Relaxed point defects in PdGe (Pnma)

Each is one defect in a periodic cell, named by the atoms that it adds and removes. Nearby atoms may have rearranged, and its site needn't be the most stable one. Unless it was free, the lattice is the bulk crystal's, which may come from another functional.

As in place of one Pd atom (AsGe32Pd31), relaxed in r2SCAN:
64
Lattice="-5.7637 7.1448 -6.2697 5.7637 7.1448 -6.2697 0 14.2897 -25.0789" pbc="T T T"
Pd -2.872 24.118 -33.3
Pd 2.937 24.104 -33.308
Pd 0.04 24.107 -32.559
Ge -4.047 22.33 -31.917
Ge 1.846 22.33 -31.847
Pd 0.003 22.33 -30.173
Ge 1.102 20.565 -28.723
Ge -4.727 20.372 -28.601
Ge -1.072 18.83 -27.767
Ge 4.699 18.73 -27.72
Pd 2.911 20.504 -27.011
Pd -2.86 20.579 -27
Pd 0.026 17.079 -26.356
Pd 0.027 20.582 -26.297
Ge -3.923 18.733 -25.563
Ge 1.803 18.757 -25.567
Ge 3.942 16.946 -24.625
Ge -1.804 17.061 -24.629
Pd -0.029 18.837 -23.895
As 0.106 15.185 -23.537
Pd -2.837 15.185 -23.188
Pd 2.852 15.185 -23.198
Ge -4.662 16.95 -22.454
Ge 1.037 17.142 -22.331
Ge 4.7 15.185 -21.5
Ge -1.152 15.185 -21.225
Pd 2.904 16.935 -20.73
Pd -2.853 17.01 -20.741
Pd 0.027 13.346 -19.948
Pd 0.027 17.024 -19.948
Ge -3.929 15.185 -19.305
Ge 1.793 15.185 -19.284
Ge -1.817 13.379 -18.288
Ge 3.949 13.427 -18.324
Pd -0.023 11.555 -17.627
Pd -0.025 15.185 -17.6
Pd -2.911 11.58 -16.889
Pd 2.862 11.642 -16.867
Ge -4.679 13.426 -16.159
Ge 1.055 13.375 -16.199
Ge -1.072 11.54 -15.228
Ge 4.699 11.64 -15.181
Pd -2.827 13.411 -14.499
Pd 2.892 13.396 -14.491
Pd 0.027 9.788 -13.757
Pd 0.026 13.291 -13.817
Ge -3.923 11.637 -13.023
Ge 1.803 11.613 -13.028
Ge -1.815 9.798 -12.054
Ge 3.947 9.846 -12.018
Pd -0.029 11.533 -11.355
Pd -0.014 8.04 -11.346
Pd -2.911 8.04 -10.595
Pd 2.879 8.04 -10.596
Ge 1.085 9.799 -9.889
Ge -4.708 9.85 -9.93
Ge -1.077 8.04 -8.906
Ge 4.738 8.04 -8.903
Pd 0.04 6.263 -7.48
Ge 3.96 6.164 -5.82
Ge -1.822 6.279 -5.816
Pd -0.023 4.525 -5.087
Pd 2.862 4.438 -4.328
Pd -2.911 4.5 -4.35

As in place of one Ge atom (AsGe31Pd32), relaxed in r2SCAN:
64
Lattice="-5.7637 7.1448 -6.2697 5.7637 7.1448 -6.2697 0 14.2897 -25.0789" pbc="T T T"
Pd -2.859 24.115 -33.288
Pd 2.908 24.106 -33.289
Pd 0.022 24.11 -32.549
Ge -3.945 22.33 -31.838
Ge 1.817 22.33 -31.838
Pd -0.019 22.33 -30.152
Ge -4.688 20.546 -28.706
Ge 1.073 20.549 -28.703
Ge -1.066 18.759 -27.716
Ge 4.698 18.754 -27.721
Pd -2.846 20.52 -27.017
Pd 2.907 20.547 -27.012
Pd 0.024 16.97 -26.275
Pd 0.025 20.545 -26.274
Ge -3.943 18.737 -25.567
Ge 1.819 18.755 -25.57
Ge -1.815 16.969 -24.585
Ge 3.949 16.97 -24.588
Pd -0.019 15.185 -23.879
Pd -0.016 18.744 -23.88
Pd -2.896 15.185 -23.137
Pd 2.865 15.185 -23.138
Ge -4.691 16.966 -22.433
Ge 1.076 16.969 -22.436
Ge 4.704 15.185 -21.454
Ge -1.06 15.185 -21.448
Pd -2.856 16.968 -20.742
Pd 2.918 16.995 -20.747
Pd 0.025 13.379 -20.011
Pd 0.026 16.99 -20.011
Ge -3.946 15.185 -19.298
As 1.811 15.185 -19.298
Ge -1.814 13.389 -18.318
Ge 3.972 13.382 -18.305
Pd -0.018 11.6 -17.607
Pd -0.026 15.184 -17.602
Pd -2.899 11.613 -16.869
Pd 2.86 11.614 -16.868
Ge -4.692 13.398 -16.17
Ge 1.065 13.392 -16.159
Ge -1.067 11.611 -15.177
Ge 4.698 11.616 -15.181
Pd -2.856 13.41 -14.48
Pd 2.905 13.399 -14.479
Pd 0.024 9.826 -13.735
Pd 0.024 13.4 -13.735
Ge -3.943 11.633 -13.028
Ge 1.819 11.616 -13.031
Ge -1.793 9.843 -12.035
Ge 3.95 9.836 -12.048
Pd -0.02 8.04 -11.342
Pd -0.016 11.626 -11.34
Pd -2.897 8.04 -10.607
Pd 2.868 8.04 -10.607
Ge -4.699 9.832 -9.889
Ge 1.071 9.827 -9.9
Ge -1.068 8.04 -8.92
Ge 4.7 8.04 -8.911
Pd 0.022 6.26 -7.471
Ge -1.814 6.255 -5.779
Ge 3.949 6.256 -5.776
Pd -0.017 4.48 -5.067
Pd -2.899 4.467 -4.33
Pd 2.861 4.466 -4.329
